Relaxed crystal structures

CsIr2As2 (I4/mmm), relaxed in PBEsol:
{"group": "I4/mmm", "cell": {"a": 4.008, "c": 14.494}, "sites": [["Cs", "2a", 0, 0, 0], ["Ir", "4d", 0, 0.5, 0.25], ["As", "4e", 0, 0, 0.3459]]}
